Relaxed structures: Ni6Zn2N

In Ni6Zn2N, one Zn atom in 8 was replaced by In or Hg. All runs used one cell of 36 atoms, in which the atoms and the lattice relaxed.

Ni6Zn2N (P4/mmm), relaxed in r2SCAN+SOC:
{"group": "P4/mmm", "cell": {"a": 3.686, "c": 7.031}, "sites": [["N", "1a", 0, 0, 0], ["Ni", "2e", 0, 0.5, 0.5], ["Ni", "2f", 0, 0.5, 0], ["Ni", "2g", 0, 0, 0.2643], ["Zn", "2h", 0.5, 0.5, 0.2651]]}

Ni6Zn2N (P4/mmm), relaxed in HSE06:
{"group": "P4/mmm", "cell": {"a": 3.703, "c": 7.006}, "sites": [["N", "1a", 0, 0, 0], ["Ni", "2e", 0, 0.5, 0.5], ["Ni", "2f", 0, 0.5, 0], ["Ni", "2g", 0, 0, 0.2626], ["Zn", "2h", 0.5, 0.5, 0.2646]]}

Ni6Zn2N (P4/mmm), relaxed in HISS:
{"group": "P4/mmm", "cell": {"a": 3.689, "c": 6.969}, "sites": [["N", "1a", 0, 0, 0], ["Ni", "2e", 0, 0.5, 0.5], ["Ni", "2f", 0, 0.5, 0], ["Ni", "2g", 0, 0, 0.2618], ["Zn", "2h", 0.5, 0.5, 0.2651]]}

In substituting for Zn in Ni6Zn2N (P4/mmm), 1 in 8, relaxed in r2SCAN:
{"group": "I4mm", "cell": {"a": 7.398, "c": 14.181}, "sites": [["In", "2a", 0, 0, 0.3832], ["N", "8c", 0.2494, 0.2494, 0.7493], ["Ni", "8c", 0.2451, 0.2451, 0.8813], ["Ni", "8c", 0.2496, 0.2496, 0.1181], ["Ni", "8d", 0, 0.249, 0.749], ["Ni", "8d", 0, 0.2492, 0.0011], ["Ni", "8d", 0, 0.2549, 0.248], ["Ni", "8d", 0, 0.2585, 0.5025], ["Zn", "2a", 0, 0, 0.118], ["Zn", "2a", 0, 0, 0.6156], ["Zn", "2a", 0, 0, 0.8831], ["Zn", "4b", 0, 0.5, 0.1193], ["Zn", "4b", 0, 0.5, 0.3822]]}

In substituting for Zn in Ni6Zn2N (P4/mmm), 1 in 8, relaxed in PBEsol:
{"group": "I4mm", "cell": {"a": 7.364, "c": 14.181}, "sites": [["In", "2a", 0, 0, 0.3826], ["N", "8c", 0.2495, 0.2495, 0.7494], ["Ni", "8c", 0.2452, 0.2452, 0.8809], ["Ni", "8c", 0.2496, 0.2496, 0.1186], ["Ni", "8d", 0, 0.2492, 0.001], ["Ni", "8d", 0, 0.2493, 0.7491], ["Ni", "8d", 0, 0.2557, 0.248], ["Ni", "8d", 0, 0.258, 0.5024], ["Zn", "2a", 0, 0, 0.1183], ["Zn", "2a", 0, 0, 0.6161], ["Zn", "2a", 0, 0, 0.8828], ["Zn", "4b", 0, 0.5, 0.1192], ["Zn", "4b", 0, 0.5, 0.3822]]}

In substituting for Zn in Ni6Zn2N (P4/mmm), 1 in 8, relaxed in r2SCAN+SOC:
{"group": "I4mm", "cell": {"a": 7.398, "c": 14.182}, "sites": [["In", "2a", 0, 0, 0.3832], ["N", "8c", 0.2494, 0.2494, 0.7493], ["Ni", "8c", 0.2451, 0.2451, 0.8813], ["Ni", "8c", 0.2496, 0.2496, 0.1181], ["Ni", "8d", 0, 0.249, 0.749], ["Ni", "8d", 0, 0.2493, 0.0011], ["Ni", "8d", 0, 0.2549, 0.2481], ["Ni", "8d", 0, 0.2585, 0.5025], ["Zn", "2a", 0, 0, 0.118], ["Zn", "2a", 0, 0, 0.6156], ["Zn", "2a", 0, 0, 0.8832], ["Zn", "4b", 0, 0.5, 0.1192], ["Zn", "4b", 0, 0.5, 0.3823]]}

In substituting for Zn in Ni6Zn2N (P4/mmm), 1 in 8, relaxed in HSE06:
{"group": "I4mm", "cell": {"a": 7.43, "c": 14.132}, "sites": [["In", "2a", 0, 0, 0.3839], ["N", "8c", 0.2493, 0.2493, 0.749], ["Ni", "8c", 0.2456, 0.2456, 0.88], ["Ni", "8c", 0.2493, 0.2493, 0.1191], ["Ni", "8d", 0, 0.2488, 0.7484], ["Ni", "8d", 0, 0.2489, 0.0011], ["Ni", "8d", 0, 0.2532, 0.249], ["Ni", "8d", 0, 0.2579, 0.5025], ["Zn", "2a", 0, 0, 0.1184], ["Zn", "2a", 0, 0, 0.6159], ["Zn", "2a", 0, 0, 0.8825], ["Zn", "4b", 0, 0.5, 0.1194], ["Zn", "4b", 0, 0.5, 0.3821]]}

Hg substituting for Zn in Ni6Zn2N (P4/mmm), 1 in 8, relaxed in r2SCAN:
{"group": "I4mm", "cell": {"a": 7.402, "c": 14.172}, "sites": [["Hg", "2a", 0, 0, 0.8786], ["N", "8c", 0.2499, 0.2499, 0.2498], ["Ni", "8c", 0.2436, 0.2436, 0.3817], ["Ni", "8c", 0.2498, 0.2498, 0.1183], ["Ni", "8d", 0, 0.2492, 0.2497], ["Ni", "8d", 0, 0.2494, 0.5015], ["Ni", "8d", 0, 0.2572, 0.0026], ["Ni", "8d", 0, 0.2598, 0.7465], ["Zn", "2a", 0, 0, 0.1165], ["Zn", "2a", 0, 0, 0.3837], ["Zn", "2a", 0, 0, 0.6183], ["Zn", "4b", 0, 0.5, 0.1183], ["Zn", "4b", 0, 0.5, 0.3829]]}

Hg substituting for Zn in Ni6Zn2N (P4/mmm), 1 in 8, relaxed in PBEsol:
{"group": "I4mm", "cell": {"a": 7.367, "c": 14.168}, "sites": [["Hg", "2a", 0, 0, 0.3781], ["N", "8c", 0.25, 0.25, 0.2498], ["Ni", "8c", 0.2439, 0.2439, 0.8813], ["Ni", "8c", 0.2499, 0.2499, 0.6188], ["Ni", "8d", 0, 0.2492, 0.0014], ["Ni", "8d", 0, 0.2496, 0.7497], ["Ni", "8d", 0, 0.2564, 0.5025], ["Ni", "8d", 0, 0.2609, 0.2467], ["Zn", "2a", 0, 0, 0.1189], ["Zn", "2a", 0, 0, 0.6169], ["Zn", "2a", 0, 0, 0.8832], ["Zn", "4b", 0, 0.5, 0.1182], ["Zn", "4b", 0, 0.5, 0.3829]]}

Hg substituting for Zn in Ni6Zn2N (P4/mmm), 1 in 8, relaxed in r2SCAN+SOC:
{"group": "I4mm", "cell": {"a": 7.4, "c": 14.175}, "sites": [["Hg", "2a", 0, 0, 0.3787], ["N", "8c", 0.2498, 0.2498, 0.7497], ["Ni", "8c", 0.2438, 0.2438, 0.8817], ["Ni", "8c", 0.2498, 0.2498, 0.6183], ["Ni", "8d", 0, 0.2494, 0.7498], ["Ni", "8d", 0, 0.2495, 0.0015], ["Ni", "8d", 0, 0.2569, 0.5026], ["Ni", "8d", 0, 0.2595, 0.2466], ["Zn", "2a", 0, 0, 0.1182], ["Zn", "2a", 0, 0, 0.6166], ["Zn", "2a", 0, 0, 0.8837], ["Zn", "4b", 0, 0.5, 0.1183], ["Zn", "4b", 0, 0.5, 0.383]]}

Hg substituting for Zn in Ni6Zn2N (P4/mmm), 1 in 8, relaxed in HSE06:
{"group": "I4mm", "cell": {"a": 7.434, "c": 14.121}, "sites": [["Hg", "2a", 0, 0, 0.3796], ["N", "8c", 0.2497, 0.2497, 0.7494], ["Ni", "8c", 0.2441, 0.2441, 0.8804], ["Ni", "8c", 0.2498, 0.2498, 0.6191], ["Ni", "8d", 0, 0.2487, 0.7494], ["Ni", "8d", 0, 0.2491, 0.0015], ["Ni", "8d", 0, 0.2569, 0.2473], ["Ni", "8d", 0, 0.2574, 0.5027], ["Zn", "2a", 0, 0, 0.1185], ["Zn", "2a", 0, 0, 0.6165], ["Zn", "2a", 0, 0, 0.8833], ["Zn", "4b", 0, 0.5, 0.1189], ["Zn", "4b", 0, 0.5, 0.3825]]}

Hg substituting for Zn in Ni6Zn2N (P4/mmm), 1 in 8, relaxed in HISS:
{"group": "I4mm", "cell": {"a": 7.405, "c": 14.056}, "sites": [["Hg", "2a", 0, 0, 0.3801], ["N", "8c", 0.2496, 0.2496, 0.7493], ["Ni", "8c", 0.2438, 0.2438, 0.8799], ["Ni", "8c", 0.2497, 0.2497, 0.6194], ["Ni", "8d", 0, 0.2486, 0.7494], ["Ni", "8d", 0, 0.2491, 0.0017], ["Ni", "8d", 0, 0.2559, 0.2473], ["Ni", "8d", 0, 0.2577, 0.5027], ["Zn", "2a", 0, 0, 0.1181], ["Zn", "2a", 0, 0, 0.6161], ["Zn", "2a", 0, 0, 0.8836], ["Zn", "4b", 0, 0.5, 0.1189], ["Zn", "4b", 0, 0.5, 0.3827]]}
